Relaxed structures: P-3m1 SnS2(0001) on P63/mmc WS2(0001)

3 cells of SnS2(0001) on 4 of WS2(0001), with [01-10] along [11-20]; the film is strained by −0.2% and −0.2% in the plane and +0.4% along its normal. The learned potential PET-MAD placed the film on the substrate, for up to three pairs of terminations. DFT then relaxed up to 6 Å on each side of the interface, with the rest of the substrate held and the rest of the film rigid, and the same atoms of each slab alone.

The interface (56 S, 12 Sn and 16 W atoms), relaxed in r2SCAN+rVV10:
84
Lattice="6.3348 0 0 -3.1674 5.4861 0 0 0 60.48" pbc="T T F"
S 1.585 0.913 7.4
S 4.752 0.913 7.4
S 0.001 3.656 7.4
S 3.169 3.656 7.4
W -0.001 1.827 8.962
W 3.167 1.827 8.962
W -1.584 4.57 8.962
W 1.583 4.57 8.962
S 1.584 0.914 10.524
S 4.751 0.914 10.524
S 0 3.657 10.524
S 3.168 3.657 10.524
S 0 1.829 13.577
S 3.167 1.829 13.577
S -1.584 4.572 13.577
S 1.584 4.572 13.577
W 1.584 0.914 15.138
W 4.751 0.914 15.138
W 0 3.657 15.138
W 3.167 3.657 15.138
S 0 1.829 16.7
S 3.167 1.829 16.7
S -1.584 4.572 16.7
S 1.584 4.572 16.7
S 1.584 0.914 19.786
S 4.751 0.914 19.786
S 0 3.657 19.786
S 3.167 3.657 19.786
W 0 1.829 21.348
W 3.167 1.829 21.348
W -1.584 4.572 21.348
W 1.584 4.572 21.348
S 1.584 0.914 22.91
S 4.751 0.914 22.91
S 0 3.657 22.91
S 3.167 3.657 22.91
S 0.003 1.827 25.965
S 3.166 1.826 25.963
S -1.578 4.567 25.963
S 1.587 4.574 25.963
W 1.584 0.909 27.527
W 4.752 0.917 27.527
W 0.007 3.655 27.527
W 3.17 3.656 27.525
S 0.003 1.826 29.096
S 3.161 1.827 29.086
S -1.576 4.562 29.085
S 1.591 4.578 29.086
S 4.257 1.784 32.377
S 1.08 3.607 32.376
S -2.086 5.45 32.377
Sn 2.137 1.785 33.842
Sn -1.026 3.612 33.841
Sn 2.14 5.444 33.842
S 0.028 1.786 35.311
S 3.196 3.612 35.302
S 0.027 5.442 35.303
S 4.248 1.784 38.319
S 1.081 3.613 38.319
S -2.086 5.442 38.319
Sn 2.135 1.785 39.786
Sn -1.032 3.614 39.786
Sn 2.135 5.442 39.786
S 0.021 1.785 41.252
S 3.189 3.613 41.252
S 0.021 5.442 41.252
S 4.248 1.784 44.268
S 1.081 3.613 44.268
S -2.086 5.442 44.268
Sn 2.135 1.785 45.735
Sn -1.032 3.614 45.735
Sn 2.135 5.442 45.735
S 0.021 1.785 47.202
S 3.189 3.613 47.202
S 0.021 5.442 47.202
S 4.247 1.791 50.207
S 1.08 3.62 50.207
S -2.088 5.449 50.207
Sn 2.136 1.792 51.673
Sn -1.031 3.621 51.673
Sn 2.136 5.45 51.673
S 0.023 1.792 53.14
S 3.19 3.621 53.14
S 0.023 5.449 53.14

The strained slab of P-3m1 SnS2(0001) alone (24 S and 12 Sn atoms), relaxed in r2SCAN+rVV10:
36
Lattice="6.3348 0 0 -3.1674 5.4861 0 0 0 34.56" pbc="T T F"
S 4.25 1.783 6.902
S 1.084 3.611 6.902
S -2.083 5.442 6.902
Sn 2.139 1.784 8.369
Sn -1.028 3.613 8.367
Sn 2.139 5.441 8.367
S 0.025 1.784 9.833
S 3.195 3.612 9.833
S 0.028 5.44 9.833
S 4.248 1.782 12.837
S 1.081 3.61 12.837
S -2.086 5.439 12.837
Sn 2.135 1.782 14.304
Sn -1.032 3.611 14.304
Sn 2.135 5.44 14.304
S 0.021 1.782 15.771
S 3.189 3.611 15.771
S 0.022 5.439 15.771
S 4.248 1.782 18.787
S 1.081 3.61 18.787
S -2.086 5.439 18.787
Sn 2.135 1.782 20.253
Sn -1.032 3.611 20.253
Sn 2.135 5.44 20.253
S 0.021 1.782 21.72
S 3.189 3.611 21.72
S 0.022 5.439 21.72
S 4.247 1.788 24.726
S 1.08 3.617 24.726
S -2.088 5.446 24.726
Sn 2.137 1.79 26.192
Sn -1.031 3.618 26.192
Sn 2.136 5.447 26.192
S 0.023 1.789 27.659
S 3.19 3.618 27.659
S 0.023 5.447 27.659
